Relaxed point defects in CsGaSb2 (P42/mnm)

Each is one defect in a periodic cell, named by the atoms that it adds and removes. Nearby atoms may have rearranged, and its site needn't be the most stable one. Unless it was free, the lattice is the bulk crystal's, which may come from another functional.

Cs in place of one Ga atom (Cs17Ga15Sb32, charge -2), relaxed in r2SCAN+rVV10:
64
Lattice="11.8057 0 0 0 11.8057 0 0 0 16.4694" pbc="T T T"
Cs 4.264 1.629 0.003
Cs 1.645 4.178 0.104
Cs 7.491 4.247 0.064
Cs 4.276 7.457 0.127
Cs 7.458 10.155 0.256
Sb 10.465 5.427 1.93
Sb 1.22 0.53 2
Sb 0.979 6.978 2.46
Sb 10.706 10.775 2.493
Sb 6.943 1.094 2.659
Sb 4.727 4.791 2.652
Sb 6.783 6.823 2.652
Sb 4.87 10.877 2.655
Ga 8.857 5.803 4.003
Ga 11.738 8.858 4.007
Ga 2.828 0.087 4.059
Cs 11.637 2.944 4.099
Ga 5.831 8.848 4.095
Ga 8.877 0.051 4.19
Ga 5.837 2.948 4.22
Ga 2.769 5.835 4.154
Sb 3.813 7.874 5.541
Sb 9.869 7.742 5.551
Sb 7.853 9.794 5.561
Sb 1.8 9.937 5.58
Sb 3.911 1.93 5.741
Sb 7.766 3.988 5.721
Sb 2.311 4.232 6.219
Sb 9.263 1.643 6.28
Cs 4.522 10.446 7.937
Cs 10.528 4.598 8.123
Cs 7.213 7.271 8.089
Cs 10.472 10.427 8.144
Cs 1.209 1.294 8.19
Cs 1.307 7.236 8.225
Cs 4.927 4.553 8.534
Cs 6.949 1.118 8.834
Sb 9.942 1.952 10.783
Sb 1.951 3.967 10.76
Sb 9.929 7.793 10.838
Sb 4.032 7.869 10.753
Sb 7.901 9.792 10.817
Sb 1.994 9.88 10.811
Sb 3.921 1.915 10.86
Sb 7.942 3.991 10.865
Ga 3.017 5.895 12.25
Ga 8.891 0.008 12.274
Ga 5.941 2.938 12.334
Ga 0.053 2.96 12.321
Ga 5.942 8.834 12.34
Ga 0.061 8.854 12.348
Ga 8.907 5.906 12.428
Ga 2.985 11.78 12.403
Sb 4.885 4.86 13.848
Sb 1.096 6.842 13.81
Sb 10.824 10.869 13.806
Sb 6.986 1.003 13.859
Sb 1.061 1.063 13.874
Sb 10.849 4.836 13.897
Sb 6.904 6.904 13.896
Sb 4.968 10.767 13.885
Cs 10.107 7.871 15.917
Cs 1.761 9.896 16.024
Cs 10.128 1.708 16.463

Cs in place of one Ga atom (Cs17Ga15Sb32, charge +3, atomic moments summing to 0.4 μB), loosely relaxed in r2SCAN+rVV10:
64
Lattice="11.8057 0 0 0 11.8057 0 0 0 16.4694" pbc="T T T"
Cs 10.194 7.557 0.023
Cs 1.688 10.281 0.026
Cs 1.741 4.315 0.079
Cs 9.318 2.97 2.508
Sb 5.053 4.77 2.483
Sb 6.778 0.802 2.574
Sb 7.094 6.789 2.601
Sb 1.253 7.369 2.598
Sb 4.827 10.573 2.607
Sb 10.903 11.255 2.76
Sb 1.292 1.369 2.929
Sb 11.513 5.263 3.379
Ga 3.058 5.769 3.959
Ga 5.933 2.853 4.143
Ga 5.907 8.666 4.152
Ga 11.799 9.182 4.181
Ga 8.993 6.013 4.35
Ga 3.141 11.692 4.288
Ga 8.712 11.795 4.264
Sb 1.657 3.479 4.962
Sb 4.091 1.892 5.745
Sb 7.827 3.938 5.734
Sb 3.908 7.655 5.693
Sb 9.917 8.028 5.743
Sb 1.999 9.834 5.799
Sb 7.73 9.842 5.754
Sb 9.719 1.851 5.912
Cs 1.302 1.271 8.214
Cs 4.517 4.623 8.199
Cs 10.502 4.589 8.304
Cs 7.195 7.108 8.324
Cs 1.211 7.183 8.349
Cs 4.665 10.462 8.276
Cs 10.53 10.568 8.418
Cs 7.089 1.252 8.557
Sb 3.991 7.813 10.748
Sb 1.972 9.848 10.735
Sb 3.959 1.952 10.771
Sb 1.901 3.953 10.795
Sb 9.876 7.77 10.815
Sb 7.867 9.822 10.819
Sb 9.893 1.937 10.88
Sb 7.876 3.971 10.88
Ga 5.891 2.942 12.322
Ga 2.94 5.909 12.272
Ga 0.062 8.791 12.254
Ga 5.896 8.835 12.304
Ga 2.999 11.771 12.255
Ga 8.879 11.753 12.346
Ga 0.029 2.945 12.392
Ga 8.869 5.897 12.415
Sb 1.103 0.951 13.807
Sb 6.884 0.96 13.813
Sb 4.822 4.882 13.808
Sb 4.859 10.738 13.835
Sb 10.869 10.681 13.788
Sb 10.852 4.914 13.929
Sb 1.079 6.943 13.875
Sb 6.88 6.931 13.852
Cs 10.06 1.569 15.799
Cs 7.447 4.158 16.01
Cs 4.247 1.623 16.384
Cs 4.278 7.576 16.41
Cs 7.56 10.103 16.357

Cs in place of one Ga atom (Cs17Ga15Sb32, charge +1, atomic moments summing to 0.4 μB), loosely relaxed in r2SCAN+rVV10:
64
Lattice="11.8057 0 0 0 11.8057 0 0 0 16.4694" pbc="T T T"
Cs 4.302 1.646 0.005
Cs 1.785 4.322 0.071
Cs 7.578 10.13 0.082
Cs 1.694 10.333 0.087
Sb 4.985 4.817 2.532
Sb 1.178 7.385 2.493
Sb 11.17 5.314 2.632
Sb 7.003 6.859 2.608
Sb 6.713 0.786 2.739
Cs 9.466 2.651 2.658
Sb 4.757 10.594 2.721
Sb 1.216 1.248 2.814
Sb 10.811 11.067 2.77
Ga 2.899 5.854 3.884
Ga 8.994 5.944 4.145
Ga 5.833 2.886 4.202
Ga 5.85 8.657 4.221
Ga 11.804 9.048 4.206
Ga 3.026 11.746 4.357
Ga 8.69 11.698 4.379
Sb 1.294 3.648 4.618
Sb 3.839 2.068 5.72
Sb 7.81 3.974 5.712
Sb 3.862 7.612 5.734
Sb 9.923 7.859 5.718
Sb 7.754 9.701 5.812
Sb 1.956 9.795 5.834
Sb 9.626 1.811 6.046
Cs 4.654 10.45 8.147
Cs 1.309 1.331 8.16
Cs 4.574 4.597 8.186
Cs 10.511 4.626 8.251
Cs 10.517 10.497 8.311
Cs 7.234 7.13 8.362
Cs 1.241 7.194 8.393
Cs 7.066 1.262 8.544
Sb 4.017 1.935 10.778
Sb 1.987 3.949 10.787
Sb 4.056 7.83 10.775
Sb 9.921 7.806 10.823
Sb 7.912 9.847 10.847
Sb 2.039 9.866 10.773
Sb 9.931 1.931 10.853
Sb 7.916 3.966 10.88
Ga 0.08 2.944 12.348
Ga 5.942 2.936 12.345
Ga 3.021 5.9 12.294
Ga 0.114 8.805 12.276
Ga 5.958 8.844 12.341
Ga 3.062 11.779 12.3
Ga 8.929 5.902 12.4
Ga 8.932 11.776 12.37
Sb 1.156 0.986 13.815
Sb 10.928 10.719 13.806
Sb 6.951 0.979 13.859
Sb 4.912 4.876 13.853
Sb 10.917 4.905 13.879
Sb 1.141 6.937 13.857
Sb 6.952 6.924 13.874
Sb 4.929 10.752 13.882
Cs 10.194 1.647 15.848
Cs 7.598 4.284 16.292
Cs 10.196 7.632 16.337
Cs 4.282 7.6 16.444

Cs in place of one Ga atom (Cs17Ga15Sb32, charge -1, atomic moments summing to 0.5 μB), loosely relaxed in r2SCAN+rVV10:
64
Lattice="11.8057 0 0 0 11.8057 0 0 0 16.4694" pbc="T T T"
Cs 7.502 4.241 0.024
Cs 1.647 4.192 0.078
Cs 4.285 7.468 0.104
Cs 7.46 10.154 0.216
Sb 1.216 0.539 2.006
Sb 10.484 5.435 1.957
Sb 0.971 7.007 2.456
Sb 10.717 10.759 2.488
Sb 6.923 1.091 2.641
Sb 4.761 4.793 2.621
Sb 6.806 6.828 2.65
Sb 4.861 10.876 2.654
Ga 8.86 5.82 4.031
Ga 11.734 8.861 4.032
Ga 8.854 0.019 4.145
Ga 2.816 0.064 4.062
Cs 11.596 2.933 4.095
Ga 2.804 5.86 4.091
Ga 5.834 8.85 4.096
Ga 5.84 2.949 4.209
Sb 9.868 7.754 5.59
Sb 3.822 7.872 5.562
Sb 7.845 9.795 5.593
Sb 1.802 9.924 5.611
Sb 3.918 1.925 5.741
Sb 7.766 3.982 5.732
Sb 2.324 4.237 6.121
Sb 9.251 1.607 6.233
Cs 4.534 10.444 7.989
Cs 7.226 7.279 8.133
Cs 1.239 1.277 8.249
Cs 10.514 4.607 8.178
Cs 10.485 10.419 8.191
Cs 1.285 7.246 8.271
Cs 4.893 4.561 8.554
Cs 6.963 1.132 8.835
Sb 9.936 1.954 10.785
Sb 1.952 3.967 10.758
Sb 9.922 7.793 10.842
Sb 4.033 7.868 10.757
Sb 7.899 9.797 10.818
Sb 1.995 9.88 10.82
Sb 3.928 1.92 10.859
Sb 7.931 3.991 10.87
Ga 3.013 5.897 12.25
Ga 8.889 0.008 12.277
Ga 5.938 2.938 12.342
Ga 0.052 2.959 12.318
Ga 0.06 8.849 12.346
Ga 5.943 8.835 12.34
Ga 8.905 5.904 12.43
Ga 2.987 11.785 12.401
Sb 4.88 4.862 13.846
Sb 1.099 6.847 13.815
Sb 10.826 10.864 13.798
Sb 6.984 1.001 13.86
Sb 1.06 1.062 13.871
Sb 10.854 4.837 13.892
Sb 6.901 6.904 13.894
Sb 4.964 10.765 13.881
Cs 10.092 7.865 15.899
Cs 1.763 9.901 16.013
Cs 4.254 1.627 16.435
Cs 10.128 1.694 16.433

Cs in place of one Sb atom (Cs17Ga16Sb31, charge +2), relaxed in r2SCAN+rVV10:
64
Lattice="11.8057 0 0 0 11.8057 0 0 0 16.4694" pbc="T T T"
Sb 10.711 10.73 2.317
Sb 6.879 1.049 2.529
Cs 1.569 1.607 2.492
Sb 4.838 4.856 2.533
Sb 10.783 4.893 2.531
Sb 1.033 6.897 2.527
Sb 6.88 6.899 2.523
Sb 4.873 10.803 2.526
Ga 11.681 8.895 3.891
Ga 8.87 11.688 3.893
Ga 5.869 2.955 4.077
Ga 2.942 5.892 4.076
Ga 8.788 5.918 4.109
Ga 5.904 8.81 4.103
Ga 11.422 3.464 4.594
Ga 3.438 11.444 4.585
Sb 9.87 7.862 5.586
Sb 7.837 9.888 5.6
Sb 9.713 1.847 5.682
Sb 3.99 1.974 5.727
Sb 1.954 4.021 5.731
Sb 7.761 3.964 5.66
Sb 3.949 7.787 5.653
Sb 1.828 9.734 5.686
Cs 7.207 7.211 8.223
Cs 1.275 1.282 8.318
Cs 10.44 4.627 8.325
Cs 4.618 10.442 8.314
Cs 10.489 10.497 8.262
Cs 7.156 1.297 8.378
Cs 4.622 4.626 8.385
Cs 1.292 7.166 8.377
Sb 3.95 1.923 10.848
Sb 9.905 1.948 10.818
Sb 7.855 3.961 10.83
Sb 9.864 7.836 10.787
Sb 3.966 7.852 10.821
Sb 1.954 9.904 10.823
Sb 7.839 9.86 10.795
Sb 1.926 3.947 10.852
Ga 5.909 2.951 12.336
Ga 2.95 5.912 12.333
Ga 8.861 5.911 12.334
Ga 5.909 8.859 12.334
Ga 11.797 8.88 12.291
Ga 8.88 11.797 12.296
Ga 2.951 0.003 12.403
Ga 0 2.951 12.401
Sb 6.956 0.999 13.817
Sb 4.919 4.92 13.831
Sb 1.001 6.96 13.817
Sb 10.773 10.768 13.849
Sb 1.007 1.009 13.948
Sb 10.777 4.909 13.88
Sb 6.95 6.948 13.853
Sb 4.906 10.773 13.88
Cs 4.392 1.783 16.188
Cs 1.785 4.406 16.196
Cs 10.01 1.623 16.337
Cs 7.592 4.297 16.396
Cs 4.294 7.596 16.375
Cs 10.125 7.572 16.403
Cs 1.615 10.028 16.36
Cs 7.56 10.125 16.42

Cs in place of one Sb atom (Cs17Ga16Sb31, charge -2), relaxed in r2SCAN+rVV10:
64
Lattice="11.8057 0 0 0 11.8057 0 0 0 16.4694" pbc="T T T"
Cs 7.597 4.328 0.181
Cs 4.327 7.592 0.153
Cs 10.019 7.369 0.285
Cs 7.352 10.027 0.31
Cs 1.315 1.327 1.533
Sb 10.574 10.587 2.289
Sb 6.832 1.1 2.608
Sb 1.077 6.837 2.611
Sb 4.79 4.802 2.664
Sb 6.843 6.857 2.707
Sb 11.058 4.582 2.816
Sb 4.572 11.084 2.814
Ga 11.755 8.899 3.942
Ga 8.889 11.773 3.939
Ga 8.939 5.797 4.049
Ga 5.782 8.96 4.041
Ga 5.905 2.969 4.255
Ga 2.955 5.911 4.253
Ga 2.609 0.454 4.406
Ga 0.453 2.631 4.412
Sb 9.866 7.846 5.54
Sb 7.831 9.885 5.539
Sb 9.906 1.891 5.574
Sb 1.871 9.913 5.582
Sb 7.88 3.988 5.699
Sb 3.974 7.894 5.688
Sb 4.115 2.054 6.011
Sb 2.057 4.13 6.023
Cs 7.208 7.221 8.007
Cs 10.573 4.578 8.107
Cs 10.499 10.498 8.072
Cs 4.574 10.572 8.106
Cs 1.266 1.273 8.188
Cs 7.264 1.252 8.173
Cs 1.249 7.272 8.178
Cs 4.714 4.696 8.513
Sb 9.854 7.806 10.727
Sb 7.822 9.834 10.722
Sb 9.919 1.936 10.814
Sb 7.869 3.935 10.814
Sb 3.944 7.853 10.805
Sb 1.948 9.913 10.818
Sb 3.944 1.904 10.893
Sb 1.92 3.926 10.9
Ga 8.858 5.901 12.323
Ga 5.907 8.849 12.316
Ga 11.775 8.856 12.256
Ga 8.866 11.756 12.252
Ga 5.92 2.939 12.37
Ga 11.797 2.929 12.445
Ga 2.951 5.91 12.371
Ga 2.937 11.791 12.446
Sb 6.966 0.944 13.821
Sb 0.959 6.957 13.828
Sb 4.943 4.929 13.882
Sb 10.748 4.898 13.912
Sb 6.964 6.959 13.878
Sb 4.906 10.736 13.906
Sb 10.715 10.702 13.851
Sb 0.952 0.947 13.98
Cs 4.516 1.8 16.257
Cs 1.808 4.525 16.283
Cs 9.801 1.498 16.395
Cs 1.503 9.811 16.422

Cs in place of one Sb atom (Cs17Ga16Sb31, charge -4), relaxed in r2SCAN+rVV10:
64
Lattice="11.8057 0 0 0 11.8057 0 0 0 16.4694" pbc="T T T"
Cs 4.35 7.604 0.082
Cs 7.54 4.28 0.178
Cs 1.677 10.045 0.225
Cs 7.441 10.007 0.223
Cs 1.414 1.704 1.559
Sb 10.623 10.638 2.381
Sb 6.822 1.056 2.613
Sb 4.756 4.797 2.621
Sb 1.019 6.793 2.566
Sb 6.848 6.845 2.672
Sb 10.934 4.608 2.789
Sb 4.63 10.985 2.791
Ga 11.734 8.838 3.962
Ga 8.855 11.74 3.996
Ga 8.869 5.776 4.099
Ga 5.792 8.884 4.082
Ga 5.83 2.939 4.223
Ga 2.896 5.865 4.21
Ga 2.537 0.291 4.292
Ga 0.237 2.597 4.405
Sb 9.85 7.795 5.589
Sb 1.864 9.816 5.606
Sb 7.816 9.829 5.599
Sb 9.772 1.881 5.669
Sb 7.752 3.979 5.731
Sb 3.956 7.797 5.693
Sb 4.008 1.971 5.914
Sb 1.967 4.068 5.944
Cs 4.591 10.557 8.001
Cs 10.537 4.59 8.087
Cs 10.524 10.466 8.133
Cs 7.236 7.178 8.188
Cs 7.166 1.226 8.255
Cs 1.262 1.322 8.27
Cs 1.252 7.201 8.252
Cs 4.613 4.663 8.458
Sb 9.938 1.917 10.699
Sb 7.879 3.942 10.698
Sb 4.015 7.913 10.666
Sb 2.001 9.985 10.662
Sb 7.947 9.782 10.779
Sb 3.876 2.013 10.933
Sb 9.996 7.726 10.903
Sb 1.834 4.062 11.094
Ga 5.979 2.958 12.318
Ga 0.169 8.911 12.323
Ga 5.924 8.855 12.288
Ga 8.929 11.797 12.25
Ga 8.902 5.756 12.428
Ga 3.005 6.123 12.438
Ga 2.952 11.78 12.407
Ga 11.655 2.909 12.545
Sb 7.03 0.991 13.804
Sb 4.993 4.946 13.813
Sb 6.993 6.972 13.843
Sb 10.771 10.724 13.848
Sb 4.899 10.718 13.889
Sb 0.998 0.941 13.97
Sb 1.577 7.599 14.05
Sb 10.252 4.372 14.161
Cs 1.669 4.574 15.805
Cs 4.519 1.832 16.164
Cs 10.227 7.415 16.359
Cs 9.793 1.45 16.459

Cs in place of one Sb atom (Cs17Ga16Sb31, charge +3, atomic moments summing to 0.4 μB), relaxed in r2SCAN+rVV10:
64
Lattice="11.8057 0 0 0 11.8057 0 0 0 16.4694" pbc="T T T"
Sb 6.861 1.053 2.511
Cs 1.692 1.711 2.453
Sb 4.826 4.85 2.535
Sb 10.784 4.882 2.523
Sb 1.033 6.882 2.512
Sb 6.864 6.884 2.521
Sb 4.86 10.805 2.523
Sb 10.793 10.816 2.467
Ga 11.668 8.817 3.926
Ga 8.793 11.687 3.93
Ga 5.858 2.952 4.084
Ga 2.938 5.891 4.085
Ga 8.782 5.905 4.09
Ga 5.89 8.8 4.089
Ga 11.443 3.459 4.583
Ga 3.442 11.465 4.588
Sb 7.786 3.938 5.634
Sb 3.918 7.817 5.633
Sb 9.842 7.834 5.6
Sb 7.813 9.86 5.606
Sb 9.733 1.824 5.658
Sb 3.992 1.98 5.747
Sb 1.952 4.023 5.743
Sb 1.799 9.759 5.663
Cs 10.462 4.639 8.331
Cs 7.202 7.197 8.25
Cs 4.636 10.467 8.331
Cs 10.483 10.5 8.268
Cs 1.263 1.268 8.363
Cs 7.146 1.279 8.395
Cs 4.63 4.643 8.436
Cs 1.27 7.159 8.394
Sb 9.909 1.939 10.832
Sb 7.862 3.954 10.837
Sb 9.867 7.837 10.782
Sb 3.959 7.856 10.836
Sb 1.948 9.906 10.839
Sb 7.839 9.858 10.79
Sb 3.947 1.92 10.859
Sb 1.923 3.944 10.864
Ga 5.909 2.947 12.334
Ga 2.948 5.908 12.337
Ga 8.863 5.914 12.323
Ga 5.912 8.86 12.329
Ga 11.79 8.873 12.297
Ga 8.874 11.786 12.295
Ga 2.95 0.005 12.411
Ga 0.002 2.951 12.408
Sb 6.966 1.001 13.816
Sb 4.923 4.919 13.823
Sb 6.952 6.946 13.841
Sb 1.001 6.962 13.815
Sb 10.774 4.915 13.872
Sb 4.92 10.775 13.876
Sb 10.767 10.767 13.859
Sb 1.004 1.005 13.953
Cs 4.406 1.79 16.127
Cs 1.782 4.413 16.14
Cs 10.018 1.651 16.301
Cs 4.288 7.576 16.345
Cs 1.649 10.026 16.32
Cs 7.573 4.297 16.37
Cs 10.119 7.566 16.371
Cs 7.559 10.12 16.392

Cs in place of one Sb atom (Cs17Ga16Sb31, charge +1, atomic moments summing to 0.4 μB), relaxed in r2SCAN+rVV10:
64
Lattice="11.8057 0 0 0 11.8057 0 0 0 16.4694" pbc="T T T"
Sb 10.702 10.724 2.276
Sb 6.874 1.062 2.496
Sb 10.809 4.876 2.475
Sb 1.041 6.896 2.5
Sb 6.838 6.862 2.524
Sb 4.854 10.832 2.474
Sb 4.793 4.81 2.614
Cs 1.545 1.581 2.733
Ga 11.695 8.902 3.856
Ga 8.879 11.718 3.854
Ga 8.811 5.911 4.049
Ga 5.87 2.898 4.142
Ga 2.883 5.889 4.141
Ga 5.897 8.838 4.05
Ga 11.382 3.675 4.708
Ga 3.647 11.408 4.705
Sb 9.868 7.864 5.535
Sb 7.844 9.897 5.544
Sb 9.754 1.859 5.628
Sb 7.801 3.978 5.632
Sb 3.958 7.825 5.623
Sb 1.836 9.775 5.632
Sb 4.086 1.883 5.842
Sb 1.861 4.11 5.845
Cs 7.217 7.22 8.157
Cs 10.481 10.494 8.195
Cs 1.281 1.28 8.283
Cs 7.171 1.291 8.304
Cs 10.446 4.64 8.332
Cs 1.28 7.184 8.302
Cs 4.639 10.443 8.324
Cs 4.621 4.627 8.356
Sb 3.953 1.922 10.845
Sb 9.898 1.941 10.81
Sb 7.841 3.95 10.825
Sb 3.958 7.837 10.816
Sb 9.861 7.835 10.765
Sb 1.949 9.894 10.816
Sb 7.837 9.858 10.771
Sb 1.929 3.945 10.854
Ga 5.905 2.942 12.349
Ga 2.947 5.907 12.346
Ga 8.856 5.909 12.318
Ga 5.909 8.852 12.319
Ga 11.791 8.871 12.286
Ga 8.872 11.79 12.289
Ga 2.948 -0.001 12.392
Ga 11.802 2.947 12.392
Sb 6.955 0.988 13.829
Sb 4.919 4.917 13.844
Sb 0.993 6.955 13.825
Sb 10.766 10.763 13.846
Sb 1 1.002 13.937
Sb 10.767 4.905 13.872
Sb 6.95 6.945 13.853
Sb 4.905 10.764 13.871
Cs 4.355 1.776 16.204
Cs 1.773 4.363 16.217
Cs 10.026 1.629 16.352
Cs 7.565 4.291 16.443
Cs 4.281 7.572 16.419
Cs 10.108 7.567 16.415
Cs 1.625 10.041 16.376
Cs 7.553 10.106 16.438

Cs in place of one Sb atom (Cs17Ga16Sb31, charge -1, atomic moments summing to 0.4 μB), relaxed in r2SCAN+rVV10:
64
Lattice="11.8057 0 0 0 11.8057 0 0 0 16.4694" pbc="T T T"
Cs 4.328 7.582 0.12
Cs 7.584 4.331 0.151
Cs 10.031 7.374 0.236
Cs 7.357 10.038 0.264
Cs 1.32 1.334 1.538
Sb 10.573 10.586 2.251
Sb 6.811 1.087 2.615
Sb 1.069 6.822 2.612
Sb 4.828 4.841 2.681
Sb 6.872 6.89 2.678
Sb 11.048 4.579 2.781
Sb 4.566 11.066 2.778
Ga 11.738 8.9 3.908
Ga 8.887 11.747 3.908
Ga 8.955 5.803 4.063
Ga 5.787 8.972 4.063
Ga 5.928 2.984 4.248
Ga 2.967 5.937 4.244
Ga 2.622 0.455 4.477
Ga 0.445 2.637 4.484
Sb 9.877 7.855 5.533
Sb 7.837 9.893 5.541
Sb 9.906 1.827 5.601
Sb 1.812 9.922 5.604
Sb 7.934 3.954 5.689
Sb 3.934 7.946 5.678
Sb 4.119 2.102 6.008
Sb 2.091 4.135 6.015
Cs 7.216 7.222 8.002
Cs 10.483 10.484 8.112
Cs 4.563 10.567 8.146
Cs 1.273 1.277 8.231
Cs 7.263 1.271 8.213
Cs 10.569 4.566 8.151
Cs 1.263 7.275 8.208
Cs 4.702 4.691 8.575
Sb 9.846 7.799 10.724
Sb 7.819 9.825 10.726
Sb 9.92 1.932 10.816
Sb 7.872 3.933 10.821
Sb 3.943 7.858 10.812
Sb 1.946 9.912 10.824
Sb 3.938 1.897 10.895
Sb 1.918 3.921 10.903
Ga 11.764 8.854 12.248
Ga 8.863 11.752 12.246
Ga 8.857 5.9 12.329
Ga 5.909 8.846 12.322
Ga 5.917 2.937 12.362
Ga 11.796 2.923 12.448
Ga 2.95 5.909 12.366
Ga 2.935 11.787 12.453
Sb 6.954 0.936 13.806
Sb 0.949 6.947 13.81
Sb 10.711 10.701 13.844
Sb 4.944 4.929 13.87
Sb 10.743 4.889 13.912
Sb 6.963 6.955 13.88
Sb 4.901 10.729 13.908
Sb 0.951 0.945 13.987
Cs 4.488 1.809 16.235
Cs 1.82 4.497 16.259
Cs 9.818 1.503 16.355
Cs 1.507 9.821 16.382

Cs in place of one Sb atom (Cs17Ga16Sb31, charge -3, atomic moments summing to 0.4 μB), loosely relaxed in r2SCAN+rVV10:
64
Lattice="11.8057 0 0 0 11.8057 0 0 0 16.4694" pbc="T T T"
Cs 4.344 7.54 0.077
Cs 7.519 4.28 0.196
Cs 1.703 10.077 0.201
Cs 7.399 9.975 0.26
Cs 1.341 1.726 1.529
Sb 10.627 10.644 2.312
Sb 1.02 6.758 2.546
Sb 6.787 1.063 2.624
Sb 4.785 4.82 2.671
Sb 6.858 6.858 2.674
Sb 10.944 4.587 2.773
Sb 4.572 11.035 2.798
Ga 11.717 8.839 3.889
Ga 8.861 11.728 3.936
Ga 8.898 5.779 4.099
Ga 5.775 8.922 4.078
Ga 5.875 2.961 4.246
Ga 2.907 5.911 4.209
Ga 2.507 0.402 4.413
Ga 0.308 2.634 4.515
Sb 9.86 7.823 5.547
Sb 1.779 9.858 5.593
Sb 7.823 9.855 5.566
Sb 9.813 1.813 5.671
Sb 7.847 3.94 5.73
Sb 3.902 7.885 5.67
Sb 4.037 2.054 5.964
Sb 2.035 4.109 5.988
Cs 4.569 10.567 8.005
Cs 10.546 4.582 8.142
Cs 7.252 7.195 8.127
Cs 10.516 10.45 8.168
Cs 7.204 1.232 8.286
Cs 1.26 1.343 8.338
Cs 1.268 7.249 8.27
Cs 4.619 4.678 8.609
Sb 4.037 7.922 10.642
Sb 9.932 1.899 10.708
Sb 7.884 3.926 10.7
Sb 2.016 9.98 10.657
Sb 7.948 9.751 10.773
Sb 9.996 7.696 10.884
Sb 3.856 1.996 10.963
Sb 1.816 4.052 11.136
Ga 8.919 11.767 12.246
Ga 5.977 2.942 12.31
Ga 5.931 8.838 12.291
Ga 0.169 8.888 12.29
Ga 8.895 5.746 12.421
Ga 3.035 6.123 12.419
Ga 2.943 11.756 12.432
Ga 11.629 2.879 12.565
Sb 6.997 0.955 13.782
Sb 5.015 4.94 13.796
Sb 7.004 6.963 13.847
Sb 10.766 10.685 13.825
Sb 4.896 10.689 13.892
Sb 0.978 0.907 13.984
Sb 1.602 7.607 14.017
Sb 10.224 4.359 14.159
Cs 1.667 4.515 15.683
Cs 4.482 1.82 16.138
Cs 10.254 7.432 16.296
Cs 9.751 1.392 16.382

Ga in place of one Cs atom (Cs15Ga17Sb32, charge -2), relaxed in r2SCAN+rVV10:
64
Lattice="11.8057 0 0 0 11.8057 0 0 0 16.4694" pbc="T T T"
Cs 10.365 1.727 0.094
Cs 7.569 4.199 0.054
Cs 1.654 10.289 0.294
Ga 2.117 4.287 1.321
Sb 10.401 10.488 2.325
Sb 1.498 1.703 2.412
Sb 6.84 6.954 2.542
Sb 4.836 10.876 2.547
Sb 6.857 1.091 2.555
Sb 10.746 4.91 2.601
Sb 0.985 6.902 2.608
Sb 4.763 4.817 2.697
Ga 2.956 0.215 4.044
Ga 11.609 8.903 4
Ga 8.793 11.704 3.967
Ga 0.054 3.042 4.137
Ga 8.785 5.96 4.091
Ga 5.858 8.922 4.057
Ga 5.861 2.923 4.207
Ga 2.866 5.914 4.226
Sb 9.881 1.857 5.518
Sb 1.807 10.012 5.469
Sb 7.876 3.943 5.634
Sb 3.868 7.983 5.591
Sb 9.78 7.863 5.679
Sb 7.744 9.898 5.68
Sb 3.951 1.972 5.812
Sb 1.907 4.018 5.849
Cs 1.257 7.26 8.118
Cs 7.222 1.276 8.172
Cs 10.523 4.56 8.181
Cs 7.187 7.188 8.2
Cs 4.558 10.514 8.185
Cs 10.475 10.489 8.161
Cs 1.266 1.255 8.268
Cs 4.63 4.614 8.311
Sb 3.989 1.883 10.778
Sb 9.905 1.872 10.774
Sb 1.955 3.916 10.803
Sb 7.891 3.909 10.771
Sb 3.977 7.785 10.762
Sb 9.895 7.782 10.755
Sb 1.94 9.797 10.777
Sb 7.864 9.813 10.773
Ga 0.024 2.886 12.338
Ga 5.952 2.887 12.299
Ga 8.92 5.838 12.325
Ga 2.971 5.856 12.333
Ga 0.023 8.757 12.332
Ga 5.919 8.806 12.31
Ga 2.966 11.741 12.299
Ga 8.893 11.736 12.322
Sb 1.034 0.924 13.834
Sb 4.959 4.85 13.804
Sb 6.971 6.885 13.837
Sb 4.888 10.738 13.845
Sb 6.955 0.958 13.85
Sb 10.828 4.802 13.888
Sb 1.041 6.837 13.887
Sb 10.81 10.7 13.863
Cs 4.108 1.887 16.19
Cs 3.981 7.329 16.413
Cs 10.147 7.502 16.397
Cs 7.446 10.063 16.467

Ga in place of one Cs atom (Cs15Ga17Sb32, charge -4), relaxed in r2SCAN+rVV10:
64
Lattice="11.8057 0 0 0 11.8057 0 0 0 16.4694" pbc="T T T"
Cs 7.433 4.125 0.043
Cs 1.783 10.279 0.037
Cs 7.616 10.097 0.07
Cs 10.294 7.424 0.287
Ga 1.147 4.772 1.321
Sb 10.372 4.376 2.426
Sb 1.537 7.351 2.43
Sb 6.935 6.957 2.531
Sb 10.759 10.779 2.538
Sb 6.891 1.061 2.562
Sb 1.087 1.171 2.582
Sb 4.723 4.815 2.577
Sb 4.843 10.821 2.563
Ga 8.855 5.844 4.001
Ga 0.068 8.86 4.009
Ga 8.849 -0.001 4.068
Ga 2.943 0.067 4.122
Ga 11.704 2.931 4.139
Ga 5.839 2.966 4.115
Ga 2.976 6.009 4.141
Ga 5.907 8.861 4.064
Sb 9.923 7.791 5.543
Sb 7.869 9.841 5.611
Sb 9.792 1.881 5.749
Sb 3.916 1.994 5.718
Sb 7.786 3.969 5.676
Sb 1.845 4.061 5.659
Sb 1.943 9.927 5.685
Sb 4.03 7.92 5.753
Cs 1.288 7.193 8.149
Cs 7.24 7.18 8.149
Cs 1.25 1.309 8.203
Cs 10.516 4.618 8.151
Cs 4.597 4.655 8.205
Cs 10.531 10.472 8.152
Cs 7.162 1.28 8.266
Cs 4.628 10.546 8.278
Sb 4.022 1.88 10.71
Sb 1.899 4.003 10.726
Sb 9.916 1.897 10.796
Sb 7.907 3.947 10.775
Sb 4.004 7.791 10.798
Sb 9.917 7.793 10.763
Sb 1.954 9.8 10.779
Sb 7.87 9.839 10.782
Ga 5.948 2.876 12.249
Ga 3.027 11.76 12.25
Ga 0.038 2.961 12.317
Ga 2.942 5.862 12.318
Ga 8.959 5.85 12.338
Ga 0.053 8.748 12.343
Ga 5.947 8.828 12.339
Ga 8.88 11.761 12.339
Sb 1.082 0.97 13.755
Sb 4.936 4.821 13.756
Sb 6.995 6.875 13.832
Sb 10.833 10.715 13.833
Sb 6.941 0.989 13.878
Sb 10.847 4.84 13.945
Sb 1.063 6.857 13.947
Sb 4.915 10.768 13.879
Cs 10.279 1.692 16.352
Cs 3.766 2.137 16.407
Cs 4.214 7.432 16.352
